Relaxed structures: amorphous As41Ge28Se31

A learned potential made each cell by melting and quenching, and DFT then relaxed it at 0 K.

A cell of the glass, with its volume free (As40Ge27Se30), relaxed in r2SCAN+rVV10:
97
Lattice="13.6103 0 0 0 13.6103 0 0 0 13.6103" pbc="T T T"
Ge 5.759 12.407 0.285
As 1.643 4.301 0.578
As 11.228 3.803 0.733
As 10.491 9.034 0.71
Ge 6.434 9.009 0.751
Ge 12.053 6.09 1.105
As 0.783 2.057 1.205
Se 4.342 8.008 1.393
As 5.773 3.957 1.477
As 9.176 10.959 1.546
As 8.936 3.785 1.645
As 12.427 10.342 1.673
Ge 8.484 6.238 1.932
As 0.706 6.151 2.121
Ge 3.429 4.078 2.264
As 7.286 0.334 2.541
As 12.414 2.692 2.563
As 10.553 7.417 2.567
As 7.3 10.07 2.819
As 5.742 12.013 2.75
Se 11.219 13.503 2.952
Se 2.401 10.96 3.243
Ge 5.929 2.241 3.278
As 3.494 1.84 3.406
As 10.824 11.166 3.39
Ge 4.933 7.447 3.614
As 13.126 8.325 3.818
As 13.459 4.562 3.883
Se 7.142 6.512 3.919
Ge 9.242 0.675 3.986
As 9.31 3.12 4.081
As 3.133 5.811 4.067
As 0.696 13.356 4.335
Ge 3.122 12.803 4.76
Ge 1.192 9.748 4.937
As 7.096 3.313 5.188
As 4.906 9.442 5.156
Ge 12.488 6.516 5.287
Se 13.307 11.582 5.646
Se 4.42 4.672 5.724
As 3.389 2.515 5.756
Ge 1.075 3.271 5.77
Se 10.193 6.166 5.848
Se 6.414 12.664 6.039
Se 13.594 1.227 6.212
As 10.862 2.556 6.229
Se 8.873 9.543 6.226
As 9.692 0.354 6.405
Ge 7.366 1.191 6.567
As 2.948 9.152 6.714
Ge 6.695 8.878 6.825
As 2.936 11.586 7.151
Se 0.103 6.697 7.278
Se 6.6 6.574 7.508
Ge 0.907 4.548 7.913
Se 12.016 9.777 7.941
Se 9.59 3.303 8.083
As 10.533 5.534 8.139
Ge 5.252 12.066 8.056
Se 6.133 1.893 8.499
Ge 9.594 10.184 8.52
Se 3.038 5.224 8.659
Se 6.033 9.957 8.847
As 11.882 0.037 9.094
Ge 8.415 6.459 9.057
Ge 1.632 11.853 9.295
Se 2.138 0.601 9.486
Ge 12.755 11.367 9.555
Se 13.243 3.711 9.768
As 8.338 12.545 9.777
As 5.673 4.429 9.857
As 5.915 13.604 9.933
Se 0.954 8.181 9.971
Ge 0.021 1.392 10.231
Se 9.024 8.36 10.214
As 10.1 0.636 10.678
Se 7.779 4.855 10.817
Se 3.303 11.124 10.887
Ge 2.753 5.484 11.147
As 4.151 3.27 11.262
Se 4.477 7.338 11.332
Ge 2.711 8.872 11.41
As 11.591 10.316 11.454
Ge 13.226 8.561 11.92
As 8.278 11.282 11.906
Se 7.521 1.78 12.321
Se 12.075 6.512 12.357
As 5.96 10.439 12.393
Ge 13.322 1.119 12.719
Se 0.791 12.588 12.901
As 10.94 0.389 13.058
Ge 5.395 2.423 13.198
Ge 12.176 11.838 13.287
Se 7.72 7.18 13.494
Se 1.392 8.889 13.479
As 8.047 13.296 13.481
Se 4.061 0.454 13.57

A cell of the glass, with its volume free (As42Ge29Se32), relaxed in r2SCAN+rVV10:
103
Lattice="14.1027 0 0 0 14.1027 0 0 0 14.1027" pbc="T T T"
As 7.725 8.83 0.018
Se 4.032 10.119 0.087
Se 0.447 10.005 0.297
As 10.901 10.749 0.327
Ge 7.349 12.519 0.276
As 9.062 0.168 0.434
As 3.536 4.481 0.585
Se 11.342 2.746 0.68
Ge 3.865 12.436 0.664
Se 2.495 6.528 1.111
Ge 5.907 9.593 1.44
As 12.832 13.381 1.417
As 2.193 2.716 1.685
As 9.411 8.453 1.662
As 7.852 4.851 1.836
As 10.441 12.742 1.769
Ge 5.47 4.307 2.162
Se 12.995 7.1 2.298
Se 6.832 11.544 2.417
Se 5.616 1.918 2.508
Ge 13.925 9.27 2.466
Se 2.844 12.736 2.82
Ge 0.971 6.081 2.908
Ge 7.818 7.094 2.865
Se 5.51 7.903 2.999
Se 0.66 3.757 3.189
Se 9.247 1.75 3.65
Se 1.971 9.283 3.588
Se 12.385 10.702 3.575
Ge 14.067 12.583 3.821
Ge 9.777 4.217 4.052
Se 5.039 4.939 4.452
As 6.513 13.606 4.577
Ge 4.03 13.581 4.733
Se 12.797 0.646 4.758
Ge 5.14 2.566 4.769
As 1.898 7.268 4.885
Se 12.077 4.087 4.99
As 10.683 7.656 5.025
Ge 10.393 0.609 5.279
As 2.927 1.626 5.267
As 8.267 7.163 5.306
Se 9.75 12.369 5.434
As 13.887 8.123 5.903
As 6.355 11.498 5.915
As 8.189 4.828 6.066
As 6.801 1.383 6.203
Ge 11.485 5.789 6.477
As 13.862 11.789 6.454
Se 4.63 8.602 6.856
Ge 11.448 11.353 6.875
As 4.267 12.371 6.864
As 10.506 9.088 7.007
Ge 12.852 1.029 7.212
Se 10.512 1.447 7.477
As 0.629 9.754 7.547
Ge 3.076 10.288 7.48
Se 3.014 5.337 7.568
Ge 7.929 12.645 7.605
As 3.085 1.227 7.694
Se 14.052 3.013 7.709
As 13.332 6.636 7.821
Ge 8.11 8.743 7.936
As 9.754 4.98 7.964
As 5.494 0.707 8.16
As 13.733 13.195 8.508
Ge 4.247 7.06 8.651
Ge 3.544 3.418 8.914
As 11.76 8.225 8.914
Se 5.941 3.012 9.073
Se 11.567 12.285 9.083
Se 8.52 10.912 9.183
As 9.566 7.036 9.307
Se 6.314 6.12 9.396
Ge 3.173 10.353 9.968
Ge 13.882 2.699 10.098
As 1.629 0.956 10.428
Ge 8.316 2.708 10.616
Se 8.163 0.223 10.726
As 11.488 2.485 10.793
As 0.642 4.9 10.763
As 3.812 8.128 10.846
As 6.353 8.109 10.809
Se 0.933 10.857 10.785
Se 4.227 12.308 10.882
As 2.987 4.219 11.191
Ge 1.979 12.856 11.536
As 12.095 0.31 11.73
As 10.024 11.134 12.178
As 2.787 2.043 12.295
Ge 9.812 13.63 12.301
As 7.637 10.778 12.572
Ge 11.735 3.984 12.797
Se 10.315 5.893 12.762
Se 7.482 3.032 12.889
As 14.025 4.87 13.11
As 6.394 6.984 13.052
Ge 8.117 5.232 13.487
Ge 0.844 2.639 13.731
As 13.057 11.711 13.697
Se 5.461 13.869 13.807
Ge 12.914 1.162 13.937
Se 1.825 13.309 13.857

A cell of the glass, with its volume free (As40Ge27Se30), relaxed in r2SCAN+rVV10:
97
Lattice="13.8394 0 0 0 13.8394 0 0 0 13.8394" pbc="T T T"
As 12.046 3.999 0.127
As 3.426 12.558 0.45
As 8.731 4.745 0.629
Ge 5.268 10.922 0.591
Se 8.972 0.759 1.012
Se 1.896 8.515 0.979
As 8.882 8.624 1.006
Ge 11.194 9.487 0.983
Se 10.653 11.756 1.067
As 1.743 5.224 1.287
As 6.338 4.328 1.397
Se 0.367 11.692 1.686
Ge 9.324 2.853 2.127
As 2.724 3.077 2.084
As 0.903 1.46 2.306
Ge 13.002 3.198 2.261
As 6.279 6.536 2.541
As 8.753 6.495 2.464
Ge 0.504 9.52 2.65
Se 5.606 10.228 2.817
Se 12.175 8.578 2.943
Se 0.081 5.292 2.983
As 7.124 2.728 3.196
As 4.804 0.354 3.511
Se 11.154 2.575 3.632
As 8.548 12.538 3.775
Ge 6.129 12.229 4.082
Se 2.826 12.938 4.085
Ge 1.615 1.068 4.643
As 9.552 5.566 4.6
Se 1.82 9.455 4.59
As 5.71 5.656 4.776
As 7.514 4.078 5.169
Se 9.04 10.691 5.211
Se 8.892 0.532 5.266
As 12.514 12.246 5.402
Ge 5.281 1.929 5.508
Se 2.939 2.647 5.788
As 8.954 7.504 6.004
Ge 0.255 10.49 6.09
As 5.533 11.019 6.172
Ge 0.06 0.206 6.296
As 6.483 7.405 6.342
Se 12.456 8.712 6.439
Se 1.724 6.23 6.653
Se 12.566 2.112 6.788
As 7.777 11.08 7.212
Ge 7.892 13.584 7.303
Se 11.861 5.299 7.429
Se 4.306 12.625 7.416
As 11.267 12.244 7.515
As 5.655 0.724 7.712
Ge 13.562 6.957 7.697
Ge 9.843 6.453 8.063
As 1.493 10.926 8.175
Se 4.671 4.308 8.355
Ge 6.41 5.958 8.362
As 8.426 4.541 8.544
Ge 11.425 9.912 8.505
As 1.067 13.388 8.456
Ge 2.58 5.386 8.723
Ge 11.565 1.425 8.861
As 9.082 1.127 8.957
Se 1.185 3.574 9.377
As 3.96 8.561 9.422
As 12.667 13.129 9.407
As 13.653 10.099 9.792
As 0.014 7.652 10.031
As 10.365 7.846 10.004
Se 5.933 11.105 10.074
Se 5.989 7.339 10.287
As 11.7 3.389 10.443
As 2.398 7.025 10.542
Ge 9.427 4.373 10.797
Ge 8.227 9.109 10.907
Ge 9.032 13.525 10.93
Se 10.199 11.438 11.049
Ge 4.132 10.141 11.324
Se 5.139 0.599 11.401
Ge 6.787 12.764 11.517
Ge 1.547 3.681 11.733
As 10.326 6.325 11.994
Se 7.889 3.046 12.054
As 2.441 11.842 12.1
Se 3.821 4.124 12.34
Se 1.38 1.426 12.506
As 11.905 2.007 12.466
Ge 9.539 1.399 12.663
Se 12.647 9.514 12.806
Ge 11.956 12.049 12.786
As 8.253 7.342 12.868
As 0.191 5.23 13.125
Se 4.928 8.903 13.202
Ge 1.028 10.394 13.638
Se 7.326 11.807 13.641
Ge 3.289 2.231 13.731
As 5.06 0.564 13.827

A cell of the glass, with its volume free (As42Ge29Se32), relaxed in r2SCAN+rVV10:
103
Lattice="14.0984 0 0 0 14.0984 0 0 0 14.0984" pbc="T T T"
Ge 11.214 5.272 0.146
As 0.491 12.556 0.091
Se 3.543 13.781 0.481
As 11.798 1.125 0.568
Se 13.505 5.805 0.621
As 8.225 9.921 0.823
As 10.835 12.98 0.765
As 7.213 13.856 0.85
Ge 3.42 2.003 1.072
Se 2.913 6.097 1.287
Ge 13.999 0.487 1.431
Ge 2.979 8.478 1.416
As 6.848 3.075 1.462
Se 1.127 2.491 1.694
Se 0.759 8.966 2.043
As 7.828 5.321 2.25
Ge 10.382 2.205 2.34
Ge 10.215 4.706 2.263
Ge 0.892 11.334 2.269
As 7.462 11.775 2.283
Ge 3.115 12.534 2.538
As 8.115 1.278 2.629
As 4.78 2.905 2.959
Se 10.953 8.308 3.078
Se 4.651 8.879 3.065
Ge 5.168 11.24 3.102
Ge 12.691 11.499 3.276
As 11.822 6.084 3.594
Se 13.412 13.913 3.706
Se 5.24 0.75 3.974
As 2.912 0.072 4.354
As 11.524 1.367 4.392
Se 12.905 3.274 4.372
Se 9.149 3.648 5.248
Ge 10.841 8.928 5.385
As 2.035 10.47 5.593
Ge 13.7 11.01 5.56
Se 9.825 11.079 5.57
As 5.383 11.24 5.568
Ge 10.606 5.559 5.675
As 7.125 12.927 6.076
Se 5.406 4.265 6.161
Se 9.213 7.401 6.245
As 3.35 12.507 6.182
Se 1.623 3.42 6.606
As 13.017 8.83 6.587
Ge 13.122 2.991 6.848
Se 4.828 7.823 6.775
Se 12.868 12.828 6.933
Ge 7.592 3.904 7.052
As 5.617 0.368 7.329
As 12.187 5.287 7.5
Se 9.662 0.694 7.553
Ge 10.967 11.566 7.662
As 1.982 5.468 7.813
Ge 4.467 5.728 7.79
As 1.979 9.618 7.907
Ge 2.447 1.266 7.953
Ge 7.551 1.685 8.09
As 7.435 9.53 8.25
Ge 7.524 11.931 8.342
As 4.651 9.652 8.385
As 8.568 5.551 8.596
As 11.861 9.486 8.665
As 1.325 11.795 8.816
As 10.537 4.033 8.855
As 9.614 12.964 9.185
Se 0.254 0.763 9.319
Se 5.662 13.129 9.352
Se 3.579 2.43 9.735
Ge 1.957 4.139 9.857
As 13.82 3.02 10.003
Ge 13.581 10.728 10.044
Se 5.261 5.67 10.063
As 8.25 8.606 10.339
Se 7.316 2.036 10.448
Ge 7.29 4.414 10.354
As 4.149 8.535 10.562
Se 12.936 6.214 10.797
As 2.635 12.426 10.817
As 10.674 5.454 10.884
Se 9.783 10.284 11.266
As 12.574 12.631 11.3
Se 2.102 5.883 11.632
Ge 6.273 9.145 11.708
Se 0.408 9.196 11.683
Ge 2.593 10.138 11.7
As 0.7 13.714 11.722
Se 6.227 11.526 11.957
As 12.084 1.852 12.303
As 0.292 2.694 12.405
As 10.444 3.65 12.572
Ge 0.013 5.115 12.562
Se 7.353 4.617 12.738
Ge 8.377 11.324 12.894
Se 4.026 3.079 13.178
Ge 4.173 5.582 13.302
As 9.037 13.629 13.29
Se 10.185 7.335 13.64
As 12.409 11.545 13.563
Se 3.567 10.165 13.911
Ge 7.986 6.523 14.079
As 6.376 8.407 14.095

A cell of the glass, with its volume free (As40Ge27Se30), relaxed in r2SCAN+rVV10:
97
Lattice="13.7236 0 0 0 13.7236 0 0 0 13.7236" pbc="T T T"
As 0.084 10.265 0.342
As 11.721 2.92 0.529
Se 4.65 8.908 0.486
As 7.309 1.369 0.655
Ge 7.207 3.843 0.747
As 4.964 4.739 0.685
As 12.126 8.432 0.734
As 10.651 5.093 1.1
As 4.612 13.033 1.052
Ge 3.859 2.616 1.153
As 9.717 11.952 1.321
Se 8.508 8.181 1.511
Ge 1.541 7.241 1.922
Se 1.767 9.692 1.909
Se 1.673 3.075 1.998
Ge 10.344 9.665 1.984
As 12.023 12.494 2.151
Se 2.474 13.138 2.153
Ge 11.474 1.165 2.283
As 5.544 1.201 2.376
As 8.595 4.826 2.588
As 12.554 5.116 2.613
As 9.084 1.238 2.763
As 13.005 7.538 2.884
Ge 2.957 5.472 3.032
As 8.849 12.624 3.617
Se 4.936 7.33 3.833
Ge 6.229 5.177 3.96
Se 5.017 11.209 4.148
Se 12.675 1.834 4.214
Ge 3.436 12.949 4.321
As 9.002 3.141 4.362
As 10.947 9.729 4.426
Ge 11.417 3.867 4.466
As 11.14 12.242 4.51
As 1.415 5.939 5.03
Se 8.709 9.29 5.237
Se 1.245 12.558 5.222
Se 4.327 3.383 5.29
Ge 4.678 0.935 5.71
Ge 3.394 7.198 5.68
Se 2.534 9.431 5.857
Se 7.492 5.562 6.045
Ge 6.596 11.588 6.041
As 7.012 0.413 6.124
Se 11.966 5.143 6.4
Ge 1.881 4.149 6.656
As 0.428 8.546 6.721
As 0.148 2.138 7.031
Ge 5.676 4.492 7.11
Ge 1.383 13.644 7.335
Ge 9.283 9.302 7.592
As 11.299 1.57 7.695
As 13.157 10.65 7.66
As 4.419 6.499 7.823
As 3.704 0.386 7.865
Se 5.107 10.781 7.995
Se 9.577 11.668 7.994
As 11.209 7.856 8.134
Ge 11.181 3.931 8.361
Ge 6.73 0.678 8.583
As 3.492 2.697 8.575
As 2.327 5.585 8.748
As 1.601 7.939 8.8
Se 7.618 8.305 8.954
As 5.898 3.003 9.142
Se 9.082 4.682 9.131
As 0.891 11.977 9.135
As 12.488 0.489 9.503
Ge 0.201 2.453 9.467
As 12.079 9.603 9.632
As 2.917 10.55 9.583
Ge 9.509 7.005 9.725
Ge 5.782 12.323 9.709
Se 8.811 0.917 9.797
Se 12.799 4.492 10.034
Ge 9.191 12.322 10.283
Se 2.26 2.257 10.624
As 13.689 8.008 10.648
Se 3.82 12.305 11.045
Se 4.675 7.208 11.1
Se 7.291 11.416 11.308
Ge 11.811 0.492 11.828
As 1.373 9.757 11.775
Ge 5.297 4.129 11.887
Se 10.917 11.983 11.916
As 10.092 7.108 12.094
Se 5.765 1.513 12.19
Se 7.759 4.608 12.285
Se 10.265 2.178 12.519
Ge 3.062 8.133 12.621
As 8.421 8.575 12.826
Se 0.074 0.48 13.135
As 3.623 0.892 13.135
Ge 6.133 7.341 13.051
Ge 0.495 3.002 13.392
Se 1.613 6.372 13.354

A cell of the glass, with its volume free (As42Ge29Se32), relaxed in r2SCAN+rVV10:
103
Lattice="14.0094 0 0 0 14.0094 0 0 0 14.0094" pbc="T T T"
As 6.053 3.341 0.113
Ge 1.461 10.287 0.147
Ge 4.584 11.946 0.107
Se 2.697 0.79 0.309
As 8.58 9.438 0.467
As 8.509 3.371 0.679
As 6.855 11.198 0.802
As 6.996 7.574 0.895
Se 7.828 13.325 1.109
As 11.43 7.231 1.315
Ge 12.962 5.26 1.714
As 4.991 8.784 1.923
Ge 13.167 12.489 1.882
Se 13.084 0.822 2.035
Se 3.972 5.865 1.962
Se 10.91 11.69 2.199
Se 11.358 3.599 2.305
As 2.285 10.281 2.486
As 3.904 12.142 2.463
Se 1.575 3.206 2.623
Se 12.932 8.423 2.734
As 5.758 2.33 3.003
As 5.892 10.713 3.138
Ge 3.767 3.871 3.224
Se 8.007 5.317 3.396
Se 0.53 11.502 3.576
Se 8.94 9.011 3.73
Ge 11.268 9.846 3.698
As 8.989 1.709 3.768
Ge 0.388 5.122 3.838
As 4.837 7.18 3.799
As 7.672 13.612 4.247
Ge 13.429 1.373 4.399
As 5.308 0.418 4.519
As 12.335 3.611 4.539
As 1.882 0.851 4.688
As 7.313 3.372 4.688
As 2.783 8.309 4.842
Ge 8.782 6.961 5.004
Se 3.758 4.63 5.453
Se 4.321 10.062 5.474
Se 11.071 6.644 5.554
Se 12.092 13.755 5.584
Ge 10.087 0.99 5.869
Se 11.819 10.275 5.936
Ge 0.277 10.036 6.023
Ge 3.082 2.466 6.19
As 2.408 12.912 6.181
Ge 6.745 9.613 6.466
Se 8.474 13.297 6.512
As 5.243 1.424 6.781
Se 7.218 7.172 6.751
As 2.68 7.366 7.209
As 0.29 7.964 7.508
As 0.524 12.094 7.581
Se 12.988 4.534 7.698
Ge 10.958 5.836 7.778
As 4.072 13.593 7.923
Ge 10.277 2.269 7.963
Se 9.11 4.361 7.957
Se 2.134 3.204 8.223
As 8.833 10.254 8.344
As 12.667 2.32 8.546
As 10.962 11.463 8.578
Ge 3.373 9.262 8.651
Se 5.767 9.603 8.898
Ge 7.014 11.906 9.109
Ge 3.191 1.401 9.347
As 1.848 11.136 9.406
As 8.846 1.106 9.608
As 0.303 9.247 9.616
As 10.858 7.345 9.864
As 8.614 8.355 10.008
Ge 11.892 9.616 9.975
Se 6.13 4.535 10.149
Ge 10.21 13.14 10.232
Se 0.234 5.829 10.324
Se 3.492 7.722 10.544
Se 1.433 0.503 10.671
Ge 4.775 2.668 10.83
Ge 12.11 2.328 11.001
As 9.689 2.796 11.203
Ge 1.259 7.695 11.287
Se 12.159 13.871 11.339
As 8.324 12.025 11.412
Ge 12.379 5.471 11.898
Se 3.039 3.855 12.035
Ge 9.172 9.694 12.068
Ge 6.653 5.07 12.435
As 11.619 10.106 12.374
Ge 1.608 1.998 12.525
Ge 5.931 1.428 12.614
As 4.11 13.817 12.662
Se 5.861 7.297 12.784
Ge 7.995 0.084 12.852
Se 3.453 10.283 12.852
As 12.383 7.842 13.115
As 13.352 2.54 13.244
Se 8.947 5.27 13.247
As 9.809 1.625 13.373
As 0.12 4.819 13.621
As 0.772 7.948 13.699
Se 0.033 12.11 13.683
